Relaxed structures from a DFT study of O on Te's site at the perfect screw dislocation in CdTe (F-43m)

They can include metastable forms and reference structures, such as a clean host or a free molecule. Learned potentials proposed many of the starting structures, and made any amorphous part.

The defect in the dipole's cell (Cd288OTe287), relaxed in r2SCAN:
576
Lattice="24.4714 -22.6404 2.3182 23.7863 22.6404 -2.3204 0 0 18.5481" pbc="T T T"
Cd 33.035 11.819 -1.009
Te 14.259 10.809 -0.899
Te 30.361 10.856 -0.851
Te 19.625 7.025 -0.694
Cd 22.293 7.998 -0.662
Cd 16.936 11.739 -0.704
Cd 24.971 11.798 -0.675
Te 22.299 10.836 -0.634
Te 16.922 14.572 -0.577
Cd 27.635 15.587 -0.591
Te 24.961 14.633 -0.503
Cd 19.586 15.537 -0.469
Te 27.579 18.419 -0.293
Te 19.526 18.364 -0.192
Cd 22.189 19.334 -0.192
Te 2.285 -0.46 0.163
Cd 45.155 0.446 0.221
Cd 4.941 0.52 0.246
Te 42.487 -0.521 0.288
Cd 36.792 0.079 0.274
Cd 30.639 -3.173 0.426
Cd 14.465 -3.312 0.495
Te 10.304 -0.447 0.499
Te 4.895 3.347 0.534
Cd 39.64 4.101 0.63
Te 36.995 3.02 0.768
Cd 7.559 4.303 0.765
Te 7.558 7.138 0.849
Te 33.352 -7.911 0.893
Te 39.698 6.964 0.86
Cd 31.682 4.184 1.063
Cd 34.378 7.999 1.071
Cd 10.241 8.042 1.158
Te 12.939 3.242 1.335
Te 31.705 7.036 1.267
Te 34.366 10.84 1.285
Cd 11.919 -6.982 1.36
Cd 35.984 -6.937 1.416
Cd 12.921 0.406 1.419
Cd 12.901 11.817 1.377
Te 9.247 -7.979 1.542
Te 15.609 7.009 1.465
Cd 29.006 11.812 1.484
Te 29.014 3.358 1.596
Cd 15.624 4.168 1.598
Cd 18.282 7.962 1.618
Cd 26.32 8.034 1.554
Te 18.283 10.8 1.616
Te 26.327 10.87 1.629
Te 11.937 -4.147 1.704
Te 35.921 -4.091 1.655
Te 23.649 7.076 1.655
Cd 20.952 11.764 1.69
Te 28.996 14.65 1.704
Cd 29.046 0.543 1.821
Te 20.984 3.264 1.757
Cd 23.648 4.241 1.751
Te 20.939 14.599 1.837
Cd 23.607 15.564 1.831
Cd 6.457 -3.238 1.934
Te 18.36 -0.562 1.893
Te 26.407 -0.462 2.041
Cd 21.015 0.431 2.002
Cd 38.615 -3.335 2.067
Te 23.549 18.393 2.103
Cd 26.216 19.36 2.052
Te 46.523 -0.489 2.511
Te 6.288 -0.446 2.545
Cd 0.929 0.483 2.5
Te 23.926 -4.239 2.565
Cd 18.539 -3.346 2.563
Cd 26.591 -3.258 2.635
Te 38.308 -0.535 2.629
Cd 41.009 0.412 2.584
Te 21.329 -19.363 2.811
Cd 23.998 -18.395 2.784
Cd 23.963 -7.073 2.84
Te 15.882 -4.3 2.82
Cd 8.932 0.535 2.822
Te 23.992 -15.56 2.937
Te 21.296 -8.049 2.878
Te 32.011 -4.101 2.927
Te 41.059 3.242 2.922
Cd 18.583 -14.701 3.022
Cd 26.662 -14.588 2.982
Te 26.672 -11.749 2.986
Cd 21.284 -10.889 2.978
Te 29.35 -7.935 2.983
Te 18.612 -11.856 3.109
Cd 29.343 -10.777 3.11
Cd 15.922 -7.123 3.095
Te 8.915 3.358 3.094
Cd 35.8 4.169 3.098
Cd 32.021 -6.948 3.189
Cd 38.386 7.989 3.192
Te 34.701 -11.753 3.377
Cd 13.25 -10.834 3.429
Te 35.717 7.015 3.359
Te 33.015 3.472 3.475
Te 11.584 7.059 3.5
Te 13.252 -7.993 3.635
Cd 11.587 4.215 3.618
Cd 30.357 8.026 3.598
Cd 33.034 11.826 3.627
Te 37.348 -7.979 3.73
Te 14.251 10.827 3.702
Cd 14.262 7.985 3.756
Te 30.357 10.868 3.781
Cd 7.887 -7.037 3.888
Te 14.316 -0.659 3.869
Te 16.96 3.202 3.938
Cd 27.655 4.284 3.934
Te 19.628 7.022 3.943
Te 27.674 7.115 3.867
Cd 16.931 11.745 3.924
Cd 40.035 -7.11 4.047
Cd 22.296 7.995 3.976
Te 22.303 10.833 4.003
Cd 24.974 11.797 3.96
Te 16.918 14.581 4.04
Cd 27.638 15.587 4.046
Cd 34.546 -3.262 4.052
Cd 32.577 0.859 4.145
Te 24.996 3.314 4.08
Cd 19.626 4.182 4.062
Te 24.963 14.632 4.133
Te 7.823 -4.197 4.212
Cd 10.469 -3.185 4.156
Cd 16.96 0.355 4.168
Cd 19.586 15.541 4.157
Te 22.378 -0.503 4.35
Te 30.175 -0.487 4.28
Cd 25.034 0.487 4.333
Te 27.58 18.418 4.342
Te 39.984 -4.284 4.354
Te 19.529 18.371 4.432
Cd 22.195 19.337 4.439
Cd 42.647 -3.318 4.454
Te 2.285 -0.465 4.795
Cd 45.122 0.447 4.832
Te 19.895 -4.29 4.897
Cd 22.553 -3.307 4.857
Te 42.442 -0.505 4.865
Cd 4.941 0.515 4.881
Te 27.917 -4.197 5.015
Te 25.35 -19.329 5.092
Cd 19.952 -18.444 5.137
Cd 14.466 -3.312 5.131
Te 10.306 -0.445 5.135
Cd 37.048 0.38 5.073
Cd 28.015 -18.359 5.173
Te 25.308 -8.001 5.177
Cd 19.944 -7.117 5.191
Cd 30.585 -3.251 5.182
Te 4.893 3.34 5.17
Te 19.955 -15.608 5.326
Te 28.007 -15.524 5.303
Cd 22.629 -14.645 5.258
Te 22.639 -11.807 5.296
Cd 25.31 -10.839 5.297
Cd 27.976 -7.036 5.281
Cd 39.73 4.19 5.275
Te 30.681 -11.732 5.444
Cd 17.273 -10.901 5.434
Te 17.276 -8.066 5.404
Te 37.057 3.217 5.43
Cd 7.557 4.292 5.402
Cd 30.679 -14.57 5.474
Te 33.359 -7.955 5.542
Te 34.408 -0.665 5.499
Te 39.718 7.03 5.497
Te 7.554 7.126 5.487
Te 14.592 -11.813 5.717
Cd 33.358 -10.798 5.676
Cd 34.398 8.012 5.706
Cd 10.239 8.02 5.797
Cd 31.631 4.365 5.853
Te 31.684 7.17 5.948
Te 34.373 10.854 5.919
Cd 11.919 -6.979 5.996
Te 12.941 3.243 5.971
Cd 12.916 11.749 6.024
Cd 36.032 -7.09 6.081
Cd 12.925 0.407 6.057
Te 15.606 7.014 6.09
Cd 29.007 11.812 6.124
Te 9.247 -7.973 6.179
Cd 15.625 4.172 6.231
Cd 26.32 8.041 6.199
Te 18.281 10.801 6.243
Te 11.937 -4.144 6.341
Te 28.997 3.365 6.258
Te 23.651 7.075 6.295
Cd 18.281 7.962 6.251
Te 26.327 10.876 6.27
Cd 20.951 11.766 6.323
Te 28.995 14.652 6.344
Te 35.975 -4.26 6.356
Te 20.983 3.263 6.398
Cd 23.646 4.239 6.4
Te 18.357 -0.562 6.533
Te 20.937 14.601 6.466
Cd 23.607 15.565 6.466
Cd 6.458 -3.24 6.57
Cd 21.014 0.43 6.646
Cd 28.904 0.547 6.605
Cd 38.64 -3.335 6.687
Te 26.294 -0.471 6.722
Te 23.553 18.395 6.735
Cd 26.221 19.361 6.688
Te 46.513 -0.484 7.12
Cd 0.923 0.481 7.126
Te 23.89 -4.25 7.208
Cd 18.539 -3.346 7.202
Te 6.288 -0.448 7.181
Cd 41.128 0.422 7.249
Cd 26.546 -3.263 7.299
Te 38.458 -0.551 7.342
Te 21.318 -19.364 7.44
Cd 23.991 -18.401 7.418
Te 21.287 -8.048 7.517
Cd 23.953 -7.079 7.485
Te 15.882 -4.298 7.457
Cd 8.933 0.53 7.458
Te 23.986 -15.565 7.571
Cd 26.656 -14.596 7.618
Te 26.665 -11.757 7.623
Cd 21.29 -10.884 7.617
Te 29.347 -7.949 7.619
Te 32.041 -4.138 7.575
Te 41.091 3.254 7.566
Cd 18.611 -14.672 7.66
Te 18.617 -11.834 7.747
Cd 29.338 -10.79 7.748
Cd 15.926 -7.121 7.73
Te 8.913 3.353 7.732
Cd 32.023 -6.983 7.831
Cd 35.732 4.203 7.784
Cd 38.389 7.998 7.843
Te 34.702 -11.779 8.018
Cd 32.999 0.441 8.003
Te 33.041 3.275 8.043
Te 35.714 7.04 8.008
Cd 13.258 -10.826 8.064
Te 11.582 7.05 8.142
Te 13.255 -7.987 8.271
Cd 11.585 4.208 8.256
Cd 30.337 8.075 8.308
Cd 33.043 11.829 8.267
Te 37.384 -8.055 8.401
Cd 14.266 7.957 8.398
Te 14.261 10.795 8.355
Te 30.354 10.905 8.44
Cd 7.886 -7.036 8.528
Te 14.321 -0.655 8.51
Te 27.665 7.128 8.519
Te 16.961 3.207 8.576
Cd 27.647 4.297 8.589
Te 19.627 7.025 8.58
Cd 22.296 7.996 8.616
Te 22.299 10.836 8.64
Cd 16.937 11.732 8.559
Cd 24.972 11.798 8.604
Cd 40.054 -7.124 8.684
Cd 34.597 -3.281 8.708
Te 24.99 3.32 8.733
Cd 19.628 4.183 8.706
Te 16.931 14.566 8.677
Cd 27.635 15.583 8.688
Cd 10.468 -3.187 8.794
Te 30.386 -0.444 8.836
Cd 16.968 0.359 8.813
Te 24.958 14.634 8.773
Cd 19.594 15.536 8.796
Te 7.822 -4.196 8.852
Te 40.004 -4.299 8.979
Te 22.35 -0.505 9.011
Cd 24.991 0.495 9.038
Te 27.576 18.417 8.984
Cd 42.662 -3.326 9.09
Te 19.547 18.365 9.067
Cd 22.208 19.338 9.075
Te 2.283 -0.463 9.424
Te 19.886 -4.29 9.54
Cd 22.544 -3.309 9.51
Te 42.516 -0.513 9.526
Cd 4.94 0.515 9.515
Cd 45.181 0.455 9.475
Te 27.926 -4.193 9.642
Te 25.348 -19.331 9.725
Cd 37.08 0.367 9.726
Cd 19.978 -18.429 9.782
Cd 28.014 -18.363 9.809
Te 25.315 -7.995 9.814
Cd 19.941 -7.116 9.834
Cd 14.47 -3.309 9.769
Cd 30.576 -3.198 9.78
Te 10.304 -0.446 9.774
Te 4.891 3.341 9.807
Te 28.005 -15.528 9.939
Cd 22.64 -14.637 9.897
Te 22.645 -11.8 9.934
Cd 25.315 -10.832 9.936
Cd 27.986 -7.031 9.919
Cd 39.736 4.192 9.912
Te 19.967 -15.595 9.965
Te 17.273 -8.062 10.044
Cd 7.555 4.291 10.04
Cd 30.676 -14.577 10.111
Te 30.68 -11.739 10.081
Cd 17.273 -10.897 10.077
Te 34.451 -0.677 10.086
Te 37.068 3.211 10.059
Te 39.727 7.033 10.139
Te 7.553 7.125 10.126
Te 33.368 -7.977 10.18
Cd 33.361 -10.816 10.316
Te 14.591 -11.803 10.358
Cd 31.695 4.228 10.411
Cd 10.238 8.018 10.437
Cd 34.38 8.01 10.357
Cd 11.923 -6.977 10.634
Te 12.938 3.241 10.611
Te 31.703 7.068 10.565
Te 34.37 10.85 10.562
Cd 36.044 -7.133 10.727
Cd 12.921 0.405 10.695
Te 15.604 7.01 10.739
Cd 12.92 11.729 10.67
Te 9.251 -7.969 10.817
Cd 29.005 11.817 10.791
Te 29.025 3.35 10.878
Cd 15.623 4.169 10.871
Te 23.647 7.078 10.94
Cd 18.279 7.963 10.888
Cd 26.318 8.039 10.856
Te 18.277 10.802 10.888
Te 26.325 10.876 10.914
Te 36.023 -4.312 10.988
Te 11.94 -4.142 10.978
Te 20.987 3.266 11.043
Cd 20.947 11.767 10.962
Te 28.994 14.655 10.99
Cd 23.652 4.243 11.055
Te 20.933 14.602 11.112
Cd 23.602 15.568 11.107
Cd 6.454 -3.24 11.21
Te 18.365 -0.556 11.183
Cd 29.036 0.528 11.167
Cd 38.671 -3.352 11.321
Te 26.391 -0.459 11.343
Cd 21.023 0.434 11.322
Cd 26.214 19.362 11.329
Te 23.545 18.398 11.383
Te 23.912 -4.238 11.846
Cd 18.539 -3.341 11.846
Te 46.541 -0.483 11.771
Te 6.283 -0.447 11.819
Cd 0.946 0.488 11.768
Cd 26.573 -3.253 11.934
Cd 41.167 0.429 11.884
Te 38.516 -0.567 11.965
Te 21.338 -19.357 12.083
Cd 24.006 -18.392 12.058
Cd 23.963 -7.068 12.121
Te 15.882 -4.296 12.097
Cd 8.929 0.531 12.096
Te 23.995 -15.557 12.211
Te 21.296 -8.039 12.155
Te 32.064 -4.122 12.167
Te 41.102 3.258 12.203
Cd 18.618 -14.665 12.298
Cd 26.664 -14.588 12.256
Te 26.671 -11.75 12.26
Cd 21.297 -10.875 12.255
Te 29.358 -7.942 12.253
Te 18.623 -11.827 12.386
Cd 29.344 -10.78 12.383
Cd 15.925 -7.119 12.372
Cd 32.032 -6.954 12.45
Te 8.912 3.354 12.37
Cd 35.756 4.183 12.426
Cd 33.033 0.416 12.541
Cd 38.39 7.998 12.483
Te 35.721 7.027 12.643
Te 34.701 -11.782 12.663
Cd 13.255 -10.827 12.706
Te 33.069 3.248 12.671
Te 11.581 7.053 12.783
Te 13.255 -7.987 12.911
Cd 11.584 4.21 12.895
Cd 30.376 7.998 12.929
Cd 33.034 11.82 12.909
Cd 14.264 7.966 13.045
Te 14.255 10.804 13.016
Te 37.395 -8.081 13.052
Te 14.312 -0.659 13.147
Te 30.364 10.846 13.074
Cd 7.887 -7.037 13.166
Te 16.956 3.206 13.215
Cd 27.689 4.265 13.223
Te 19.621 7.028 13.218
Te 27.684 7.101 13.155
Cd 16.933 11.734 13.206
Cd 24.966 11.803 13.241
Cd 40.064 -7.146 13.322
Cd 34.648 -3.289 13.303
Cd 19.62 4.189 13.34
Cd 22.288 8.002 13.253
Te 22.295 10.84 13.278
Te 16.92 14.568 13.336
Cd 27.632 15.591 13.329
Cd 10.469 -3.187 13.431
Cd 16.954 0.359 13.449
Te 25.022 3.31 13.371
Te 24.957 14.638 13.411
Cd 19.583 15.539 13.441
Te 7.822 -4.197 13.489
Te 30.434 -0.454 13.461
Te 40.045 -4.324 13.6
Te 27.576 18.423 13.622
Cd 42.689 -3.326 13.725
Te 22.432 -0.487 13.654
Cd 25.109 0.482 13.685
Te 19.527 18.366 13.729
Cd 22.189 19.338 13.724
Cd 22.561 -3.295 14.145
Te 2.284 -0.462 14.073
Cd 45.195 0.46 14.116
Te 19.903 -4.28 14.178
Te 42.536 -0.515 14.169
Cd 4.941 0.518 14.157
Te 27.968 -4.179 14.27
Cd 37.126 0.329 14.336
Te 25.355 -19.324 14.367
Cd 19.986 -18.424 14.421
Cd 28.019 -18.355 14.449
Te 25.328 -7.985 14.449
Cd 14.466 -3.312 14.408
Cd 30.641 -3.207 14.414
Te 10.301 -0.447 14.411
Te 4.894 3.344 14.446
Cd 22.648 -14.629 14.536
Cd 19.95 -7.107 14.471
Cd 39.731 4.183 14.549
Te 19.976 -15.589 14.603
Te 28.009 -15.52 14.579
Te 22.654 -11.791 14.572
Cd 25.324 -10.822 14.574
Cd 27.999 -7.013 14.551
Te 34.507 -0.7 14.613
Cd 30.68 -14.567 14.75
Te 30.681 -11.729 14.719
Cd 17.276 -10.892 14.715
Te 17.281 -8.057 14.682
Te 37.076 3.186 14.706
Cd 7.558 4.298 14.678
Te 33.363 -7.954 14.813
Te 39.73 7.027 14.774
Te 7.556 7.133 14.763
Te 14.595 -11.803 14.996
Cd 33.356 -10.792 14.951
Cd 34.382 7.992 14.988
Cd 31.746 4.14 15.068
Cd 10.238 8.034 15.074
Te 12.937 3.242 15.248
Te 31.724 7 15.21
Te 34.369 10.835 15.198
Cd 11.919 -6.982 15.274
Cd 12.917 0.406 15.333
Cd 12.91 11.763 15.326
Cd 36.047 -7.151 15.369
Te 15.604 7.01 15.38
Cd 29.008 11.806 15.403
Te 9.247 -7.978 15.456
Te 29.059 3.318 15.525
Cd 15.621 4.17 15.51
Cd 18.278 7.963 15.53
Cd 26.319 8.037 15.472
Te 18.28 10.801 15.529
Te 26.326 10.873 15.543
Te 36.058 -4.333 15.591
Te 11.937 -4.147 15.616
Te 23.647 7.079 15.567
Cd 20.948 11.768 15.602
Te 28.995 14.645 15.619
Te 20.984 3.267 15.67
Cd 23.649 4.244 15.667
Cd 23.602 15.568 15.745
Cd 6.456 -3.238 15.847
Te 18.364 -0.559 15.808
Te 20.934 14.602 15.75
Cd 38.7 -3.374 15.92
Cd 21.02 0.434 15.921
Cd 29.227 0.494 15.873
Te 26.521 -0.437 16.008
Te 23.547 18.396 16.019
Cd 26.214 19.365 15.967
Te 46.527 -0.483 16.426
Cd 0.933 0.487 16.412
Te 23.936 -4.227 16.479
Cd 18.541 -3.343 16.48
Te 6.285 -0.446 16.458
Cd 41.168 0.417 16.519
Cd 26.599 -3.241 16.553
Te 38.537 -0.61 16.582
Te 21.339 -19.352 16.725
Cd 24.007 -18.384 16.697
Te 15.884 -4.298 16.734
Cd 8.93 0.533 16.735
Te 21.306 -8.033 16.791
Cd 23.974 -7.059 16.754
Te 32.169 -4.024 16.788
Te 41.085 3.245 16.845
Te 24.001 -15.548 16.85
Cd 18.618 -14.665 16.933
Cd 26.671 -14.572 16.895
Te 26.687 -11.732 16.898
Cd 21.3 -10.87 16.891
Te 29.392 -7.904 16.883
Te 18.627 -11.826 17.022
Cd 29.359 -10.746 17.019
Cd 15.924 -7.122 17.008
Te 8.913 3.357 17.007
Cd 32.06 -6.858 17.074
Cd 35.759 4.188 17.07
Cd 38.395 7.988 17.119
Te 34.699 -11.764 17.298
Cd 13.252 -10.836 17.343
Te 35.721 7.021 17.282
Cd 33.407 0.283 17.368
Te 33.114 3.128 17.35
Te 11.582 7.058 17.417
Te 13.254 -7.994 17.548
Cd 11.584 4.215 17.532
Cd 30.368 8.015 17.523
Te 37.368 -8.041 17.727
Cd 14.264 7.969 17.683
Cd 7.885 -7.039 17.802
Cd 34.841 -2.904 17.755
Te 14.315 -0.659 17.78
Te 16.958 3.205 17.85
Cd 27.667 4.277 17.816
Te 27.679 7.11 17.776
Cd 40.045 -7.127 17.974
Te 25.005 3.314 17.989
Cd 19.623 4.185 17.973
Te 7.822 -4.198 18.125
Cd 10.467 -3.188 18.068
Cd 16.959 0.357 18.079
Te 30.674 -0.386 18.213
Cd 25.053 0.484 18.247
Te 39.979 -4.307 18.285
O 34.938 -0.835 18.297
Te 22.397 -0.499 18.263
Cd 42.631 -3.334 18.379
Te 19.903 -4.286 18.811
Cd 22.563 -3.304 18.772
Te 27.985 -4.171 18.903
Te 25.356 -19.324 19.004
Cd 19.969 -18.428 19.06
Cd 28.02 -18.351 19.085
Te 25.336 -7.98 19.084
Cd 19.947 -7.113 19.105
Te 19.968 -15.594 19.241
Te 28.014 -15.515 19.215
Cd 22.641 -14.631 19.173
Te 22.653 -11.793 19.208
Cd 25.323 -10.819 19.207
Cd 28.01 -7.013 19.177
Te 17.279 -8.063 19.318
Cd 30.684 -14.552 19.385
Te 30.691 -11.712 19.353
Cd 17.274 -10.899 19.352
Te 14.593 -11.813 19.634
Cd 33.365 -10.759 19.583
